Relaxed structures: I41/amd ZrSiO4(110) on P63/mmc LiO(10-12)

2 cells of ZrSiO4(110) on 2 of LiO(10-12), with [001] along [1-210]; the film is strained by +3.5% and −0.7% in the plane and −1.1% along its normal. The learned potential PET-MAD placed the film on the substrate, for up to three pairs of terminations. DFT then relaxed up to 6 Å on each side of the interface, with the rest of the substrate held and the rest of the film rigid, and the same atoms of each slab alone.

The interface (64 Li, 128 O, 16 Si and 16 Zr atoms), relaxed in r2SCAN+rVV10:
224
Lattice="6.2009 0 0 0 9.2752 0 0 0 50.4" pbc="T T F"
O 0.003 1.157 7.355
O 3.103 1.157 7.355
Li 1.558 5.266 7.58
Li 4.659 5.266 7.58
O 0.01 6.235 7.842
O 3.11 6.235 7.842
Li 1.544 7.879 8.001
Li 4.644 7.879 8.001
O 3.098 9.116 8.115
O 6.198 9.116 8.115
Li 1.551 0.949 8.234
Li 4.652 0.949 8.234
Li 0.004 2.794 8.274
Li 3.105 2.794 8.274
O 0.006 4.901 8.613
O 3.107 4.901 8.613
O 1.555 2.675 9.439
O 4.655 2.675 9.439
Li 0.003 6.639 9.749
Li 3.103 6.639 9.749
O 1.553 7.758 10.089
O 4.653 7.758 10.089
Li 3.096 9.221 10.122
Li 6.196 9.221 10.122
Li 1.547 4.547 10.212
Li 4.647 4.547 10.212
O 1.55 1.393 10.256
O 4.651 1.393 10.256
Li 0 2.482 10.607
Li 3.101 2.482 10.607
O 1.552 6.489 10.936
O 4.653 6.489 10.936
O 0.002 4.193 11.553
O 3.102 4.193 11.553
Li 1.55 8.199 11.979
Li 4.651 8.199 11.979
O 0 0.07 12.263
O 3.1 0.07 12.263
Li 1.55 1.502 12.344
Li 4.651 1.502 12.344
Li 0 6.14 12.344
Li 3.1 6.14 12.344
O 0 2.934 12.424
O 3.1 2.934 12.424
Li 1.55 4.08 12.708
Li 4.651 4.08 12.708
O 0 8.09 13.154
O 3.1 8.09 13.154
O 1.55 5.744 13.722
O 4.651 5.744 13.722
Li 0 0.479 14.168
Li 3.1 0.479 14.168
O 1.55 1.625 14.452
O 4.651 1.625 14.452
Li 0 3.057 14.533
Li 3.1 3.057 14.533
Li 1.55 7.694 14.533
Li 4.651 7.694 14.533
O 1.55 4.489 14.614
O 4.651 4.489 14.614
Li 0 5.635 14.898
Li 3.1 5.635 14.898
O 1.55 0.369 15.343
O 4.651 0.369 15.343
O 0 7.299 15.912
O 3.1 7.299 15.912
Li 1.55 2.033 16.357
Li 4.651 2.033 16.357
O 0 3.179 16.641
O 3.1 3.179 16.641
Li 1.55 4.611 16.722
Li 4.651 4.611 16.722
Li 0 9.249 16.722
Li 3.1 9.249 16.722
O 0 6.043 16.803
O 3.1 6.043 16.803
Li 1.55 7.189 17.087
Li 4.651 7.189 17.087
O 0 1.924 17.533
O 3.1 1.924 17.533
O 1.55 8.853 18.101
O 4.651 8.853 18.101
Li 0 3.588 18.547
Li 3.1 3.588 18.547
O 1.55 4.734 18.831
O 4.651 4.734 18.831
Li 1.55 1.528 18.911
Li 4.651 1.528 18.911
Li 0 6.166 18.911
Li 3.1 6.166 18.911
O 1.55 7.598 18.992
O 4.651 7.598 18.992
Li 0 8.744 19.276
Li 3.1 8.744 19.276
O 1.563 3.497 19.729
O 4.659 3.493 19.726
O 0.004 1.097 20.319
O 3.083 1.078 20.283
Li 1.566 5.19 20.717
Li 4.652 5.183 20.752
O 3.087 6.328 21.027
Li 1.575 7.681 20.953
Li 3.156 3.069 21.091
O 0 6.422 21.113
Li 0.035 3.049 21.205
Li 4.567 7.671 21.183
O 0 9.107 21.186
O 3.05 9.104 21.172
Li 1.547 1.039 21.447
Li 4.618 1.004 21.393
O 0.014 5.137 21.911
O 3.141 5.12 21.94
O 1.682 2.667 22.36
O 4.663 2.652 22.43
Li 1.645 4.501 22.958
Li 6.008 0.044 23.172
O 4.549 1.37 23.228
Li 4.739 4.446 23.212
Li 2.984 9.259 23.236
Li 6.138 6.494 23.343
O 1.525 1.536 23.355
O 4.563 8.084 23.544
Li 3.138 2.566 23.659
Li 6.058 1.894 24.234
O 0.397 4.393 24.29
Li 2.964 6.201 24.379
O 4.739 6.972 24.509
O 1.11 5.658 24.578
O 3.456 4.299 24.711
O 2.351 8.035 24.904
O 0.021 0.128 25.091
O 5.476 2.771 25.659
Zr 4.382 8.552 25.895
Si 1.22 8.662 25.907
Si 4.314 3.815 26.004
Zr 1.046 3.997 26.159
O 2.293 0.285 26.771
O 5.316 4.906 26.794
O 0.181 7.736 26.815
O 3.08 3.192 26.889
O 4.747 0.737 27.441
O 3.833 7.16 27.367
O 1.634 5.486 27.455
O 0.794 2.525 27.615
Zr 2.734 1.645 28.314
Si 5.826 1.61 28.304
Si 2.758 6.328 28.291
Zr 5.852 6.328 28.289
O 4.733 2.501 29.136
O 3.849 5.464 29.139
O 0.717 0.738 29.159
O 1.67 7.178 29.155
O 0.107 4.835 29.733
O 5.376 7.747 29.741
O 3.198 0.194 29.757
O 2.309 3.108 29.788
Si 1.194 3.975 30.608
Zr 4.295 3.977 30.605
Zr 1.194 8.614 30.605
Si 4.295 8.613 30.608
O 5.395 0.191 31.465
O 0.092 3.124 31.466
O 2.294 4.829 31.465
O 3.193 7.762 31.466
O 1.644 0.805 32.055
O 3.845 2.509 32.056
O 4.745 5.443 32.055
O 0.745 7.147 32.056
Si 2.745 1.656 32.914
Zr 5.847 1.659 32.917
Zr 2.747 6.296 32.917
Si 5.845 6.294 32.914
O 3.844 0.809 33.776
O 1.646 2.503 33.777
O 0.743 5.447 33.776
O 4.747 7.141 33.777
O 0.096 0.183 34.363
O 5.394 3.128 34.364
O 3.196 4.821 34.363
O 2.293 7.766 34.364
Zr 1.194 3.977 35.223
Si 4.295 3.975 35.227
Si 1.194 8.613 35.227
Zr 4.295 8.614 35.223
O 2.294 0.191 36.084
O 3.193 3.124 36.085
O 5.395 4.829 36.084
O 0.092 7.762 36.085
O 4.745 0.805 36.673
O 0.745 2.509 36.675
O 1.644 5.443 36.673
O 3.845 7.147 36.675
Zr 2.747 1.659 37.536
Si 5.845 1.656 37.533
Si 2.745 6.294 37.533
Zr 5.847 6.296 37.536
O 0.743 0.808 38.394
O 4.748 2.504 38.394
O 3.844 5.446 38.394
O 1.647 7.142 38.394
O 3.201 0.184 38.978
O 2.287 3.131 38.977
O 0.101 4.821 38.978
O 5.388 7.769 38.977
Si 1.195 3.977 39.833
Zr 4.295 3.977 39.846
Zr 1.195 8.615 39.846
Si 4.295 8.614 39.833
O 5.384 0.233 40.681
O 0.106 3.087 40.686
O 2.284 4.871 40.681
O 3.207 7.725 40.686
O 1.764 0.675 41.334
O 3.722 2.644 41.332
O 4.864 5.312 41.334
O 0.622 7.282 41.332
Zr 5.853 1.656 42.071
Zr 2.752 6.293 42.071
Si 2.748 1.659 42.284
Si 5.849 6.296 42.284
O 4.089 1.093 43.072
O 1.408 2.221 43.076
O 0.989 5.731 43.072
O 4.509 6.859 43.076

The strained slab of I41/amd ZrSiO4(110) alone (64 O, 16 Si and 16 Zr atoms), relaxed in r2SCAN+rVV10:
96
Lattice="6.2009 0 0 0 9.2752 0 0 0 32" pbc="T T F"
O 5.634 3.397 7.013
O 2.959 4.547 7.011
O 2.533 8.034 7.013
O 6.059 9.184 7.011
Si 4.296 3.972 7.799
Si 1.195 8.61 7.799
Zr 1.197 3.972 7.996
Zr 4.296 8.61 7.996
O 2.175 0.316 8.746
O 3.311 2.992 8.745
O 5.275 4.954 8.746
O 0.211 7.629 8.745
O 4.753 0.767 9.389
O 0.737 2.542 9.392
O 1.653 5.405 9.389
O 3.837 7.18 9.392
Zr 2.744 1.653 10.226
Si 5.845 1.654 10.24
Si 2.744 6.292 10.24
Zr 5.844 6.291 10.226
O 0.731 0.801 11.096
O 4.757 2.506 11.095
O 3.831 5.439 11.096
O 1.656 7.143 11.096
O 3.2 0.187 11.674
O 2.288 3.118 11.676
O 0.099 4.824 11.674
O 5.389 7.756 11.676
Si 1.194 3.971 12.538
Zr 4.294 3.973 12.535
Zr 1.194 8.61 12.535
Si 4.294 8.609 12.538
O 5.394 0.187 13.396
O 0.092 3.121 13.396
O 2.294 4.825 13.396
O 3.192 7.758 13.396
O 1.643 0.801 13.985
O 3.845 2.505 13.986
O 4.744 5.439 13.985
O 0.744 7.143 13.986
Si 2.744 1.652 14.844
Zr 5.846 1.655 14.848
Zr 2.746 6.292 14.848
Si 5.845 6.29 14.844
O 3.843 0.805 15.707
O 1.645 2.499 15.707
O 0.743 5.443 15.707
O 4.746 7.137 15.707
O 0.095 0.18 16.293
O 5.393 3.124 16.294
O 3.195 4.817 16.293
O 2.293 7.762 16.294
Zr 1.194 3.973 17.154
Si 4.294 3.971 17.157
Si 1.194 8.609 17.157
Zr 4.294 8.61 17.154
O 2.294 0.187 18.014
O 3.192 3.121 18.015
O 5.394 4.825 18.014
O 0.092 7.758 18.015
O 4.744 0.801 18.604
O 0.744 2.505 18.605
O 1.643 5.439 18.604
O 3.845 7.143 18.605
Zr 2.746 1.655 19.466
Si 5.845 1.652 19.463
Si 2.744 6.29 19.463
Zr 5.846 6.292 19.466
O 0.743 0.805 20.324
O 4.747 2.5 20.325
O 3.843 5.442 20.324
O 1.647 7.138 20.325
O 3.201 0.18 20.908
O 2.287 3.127 20.907
O 0.1 4.817 20.908
O 5.387 7.765 20.907
Si 1.194 3.973 21.763
Zr 4.295 3.973 21.777
Zr 1.194 8.611 21.777
Si 4.295 8.61 21.763
O 5.384 0.229 22.611
O 0.106 3.083 22.617
O 2.283 4.867 22.611
O 3.206 7.721 22.617
O 1.763 0.671 23.264
O 3.721 2.64 23.263
O 4.864 5.308 23.264
O 0.621 7.278 23.263
Zr 5.852 1.652 24.001
Zr 2.751 6.29 24.001
Si 2.748 1.655 24.214
Si 5.848 6.292 24.214
O 4.088 1.09 25.003
O 1.408 2.217 25.006
O 0.988 5.727 25.003
O 4.508 6.855 25.006

The interface (64 Li, 128 O, 16 Si and 16 Zr atoms), relaxed in r2SCAN+rVV10:
224
Lattice="6.2009 0 0 0 9.2752 0 0 0 50.4" pbc="T T F"
O 1.553 4.568 6.772
O 4.654 4.568 6.772
Li 3.04 2.397 6.982
Li 6.14 2.397 6.982
Li 0.001 5.441 6.987
Li 3.101 5.441 6.987
O 1.502 3.331 7.641
O 4.602 3.331 7.641
O 0.015 1.087 8.314
O 3.115 1.087 8.314
Li 1.549 4.983 8.693
Li 4.65 4.983 8.693
O 0.003 6.206 8.855
O 3.104 6.206 8.855
O 3.096 9.04 9.028
O 6.196 9.04 9.028
Li 1.539 7.777 9.06
Li 4.639 7.777 9.06
Li 0.006 2.962 9.181
Li 3.107 2.962 9.181
Li 1.559 0.962 9.283
Li 4.659 0.962 9.283
O 3.097 4.991 9.795
O 6.197 4.991 9.795
O 1.556 2.649 10.431
O 4.656 2.649 10.431
Li 3.1 6.637 10.805
Li 6.2 6.637 10.805
O 1.551 7.772 11.093
O 4.651 7.772 11.093
Li 3.097 9.22 11.132
Li 6.197 9.22 11.132
Li 1.546 4.575 11.233
Li 4.646 4.575 11.233
O 1.552 1.369 11.256
O 4.652 1.369 11.256
Li 0.002 2.489 11.584
Li 3.102 2.489 11.584
O 1.55 6.535 11.984
O 4.651 6.535 11.984
O 0 4.189 12.553
O 3.1 4.189 12.553
Li 1.55 8.199 12.998
Li 4.651 8.199 12.998
O 0 0.07 13.282
O 3.1 0.07 13.282
Li 1.55 1.502 13.363
Li 4.651 1.502 13.363
O 0 2.934 13.444
O 3.1 2.934 13.444
Li 0 6.14 13.363
Li 3.1 6.14 13.363
Li 1.55 4.08 13.728
Li 4.651 4.08 13.728
O 0 8.09 14.174
O 3.1 8.09 14.174
O 1.55 5.744 14.742
O 4.651 5.744 14.742
Li 0 0.479 15.187
Li 3.1 0.479 15.187
O 1.55 1.625 15.472
O 4.651 1.625 15.472
Li 0 3.057 15.552
Li 3.1 3.057 15.552
O 1.55 4.489 15.633
O 4.651 4.489 15.633
Li 1.55 7.694 15.552
Li 4.651 7.694 15.552
Li 0 5.635 15.917
Li 3.1 5.635 15.917
O 1.55 0.369 16.363
O 4.651 0.369 16.363
O 0 7.299 16.931
O 3.1 7.299 16.931
Li 1.55 2.033 17.377
Li 4.651 2.033 17.377
O 0 3.179 17.661
O 3.1 3.179 17.661
Li 1.55 4.611 17.742
Li 4.651 4.611 17.742
Li 0 9.249 17.742
Li 3.1 9.249 17.742
O 0 6.043 17.822
O 3.1 6.043 17.822
Li 1.55 7.189 18.107
Li 4.651 7.189 18.107
O 0 1.924 18.552
O 3.1 1.924 18.552
O 1.55 8.853 19.12
O 4.651 8.853 19.12
Li 0.017 3.572 19.53
Li 3.113 3.559 19.549
O 1.569 4.699 19.866
O 4.642 4.696 19.871
Li 0.001 6.206 19.9
Li 3.09 6.183 19.888
Li 4.645 1.491 19.995
O 1.541 7.593 19.973
O 4.655 7.602 19.991
Li 1.547 1.475 20.104
Li 3.1 8.742 20.281
Li 6.186 8.799 20.35
O 1.577 3.448 20.746
O 4.7 3.442 20.745
O 3.088 1.021 21.347
O 6.165 1.19 21.438
Li 1.595 5.144 21.703
Li 4.66 5.223 21.692
Li 0.062 3.09 21.931
O 6.156 6.455 21.864
Li 1.472 7.763 21.932
Li 3.184 2.926 22.018
Li 4.622 7.687 22.048
O 3.059 6.248 22.242
O 3.085 9.03 22.195
O 0.067 9.2 22.277
Li 4.613 0.835 22.706
O 0.062 5.277 22.78
O 3.203 4.874 22.908
Li 1.801 0.34 23.618
O 3.958 2.282 23.763
Li 4.847 4.71 23.986
Li 1.793 5.617 23.965
O 3.091 1.424 24.646
O 0.594 4.047 24.564
Li 2.64 3.237 24.796
Li 5.344 2.547 25.083
O 5.429 0.803 25.603
O 0.922 3.081 25.634
O 1.689 8.831 25.583
O 4.469 4.1 25.751
O 2.282 5.679 25.793
Si 0.476 0.197 26.479
Zr 3.538 0.326 26.528
Zr 0.448 4.818 26.662
Si 3.469 4.982 26.663
O 1.489 1.162 27.389
O 4.656 5.865 27.375
O 5.631 8.585 27.41
O 2.469 4.108 27.633
O 3.987 1.736 27.968
O 3.084 8.094 27.976
O 6.16 3.461 28.13
O 0.889 6.352 28.065
Si 5.064 2.549 28.913
Zr 1.957 2.556 28.912
Si 2.008 7.23 28.869
Zr 5.127 7.232 28.897
O 6.16 1.67 29.736
O 3.101 6.364 29.725
O 3.978 3.369 29.796
O 0.922 8.082 29.754
O 2.445 1.101 30.337
O 5.543 5.739 30.343
O 4.631 8.673 30.343
O 1.529 4.005 30.376
Zr 0.436 0.25 31.201
Si 3.537 0.249 31.204
Si 0.436 4.886 31.204
Zr 3.537 4.887 31.201
O 4.636 1.102 32.062
O 5.535 4.035 32.062
O 1.536 5.74 32.062
O 2.435 8.673 32.062
O 0.886 1.716 32.651
O 3.087 3.42 32.653
O 3.986 6.354 32.651
O 6.188 8.058 32.653
Si 1.987 2.567 33.511
Zr 5.089 2.57 33.514
Zr 1.988 7.207 33.514
Si 5.087 7.205 33.511
O 3.086 1.72 34.373
O 0.888 3.414 34.373
O 6.186 6.358 34.373
O 3.988 8.051 34.373
O 5.538 1.094 34.959
O 4.636 4.039 34.961
O 2.438 5.732 34.959
O 1.535 8.677 34.961
Si 0.436 0.249 35.823
Zr 3.537 0.25 35.82
Zr 0.436 4.887 35.82
Si 3.537 4.886 35.823
O 1.536 1.102 36.681
O 2.435 4.035 36.681
O 4.636 5.74 36.681
O 5.535 8.673 36.681
O 3.986 1.716 37.27
O 6.188 3.42 37.271
O 0.886 6.354 37.27
O 3.087 8.058 37.271
Zr 1.988 2.57 38.132
Si 5.087 2.567 38.129
Si 1.987 7.205 38.129
Zr 5.089 7.207 38.132
O 6.186 1.719 38.99
O 3.99 3.415 38.991
O 3.086 6.357 38.99
O 0.889 8.053 38.991
O 2.443 1.094 39.574
O 1.529 4.042 39.574
O 5.544 5.732 39.574
O 4.63 8.68 39.574
Si 3.537 0.25 40.429
Zr 0.437 0.25 40.443
Si 0.437 4.888 40.429
Zr 3.537 4.888 40.443
O 4.626 1.144 41.277
O 5.549 3.998 41.283
O 1.526 5.782 41.277
O 2.449 8.636 41.283
O 1.006 1.585 41.931
O 2.964 3.555 41.929
O 4.106 6.223 41.931
O 6.064 8.193 41.929
Zr 5.094 2.567 42.668
Zr 1.994 7.204 42.668
Si 1.99 2.569 42.88
Si 5.09 7.207 42.88
O 3.331 2.004 43.669
O 0.65 3.132 43.672
O 0.23 6.642 43.669
O 3.751 7.77 43.672
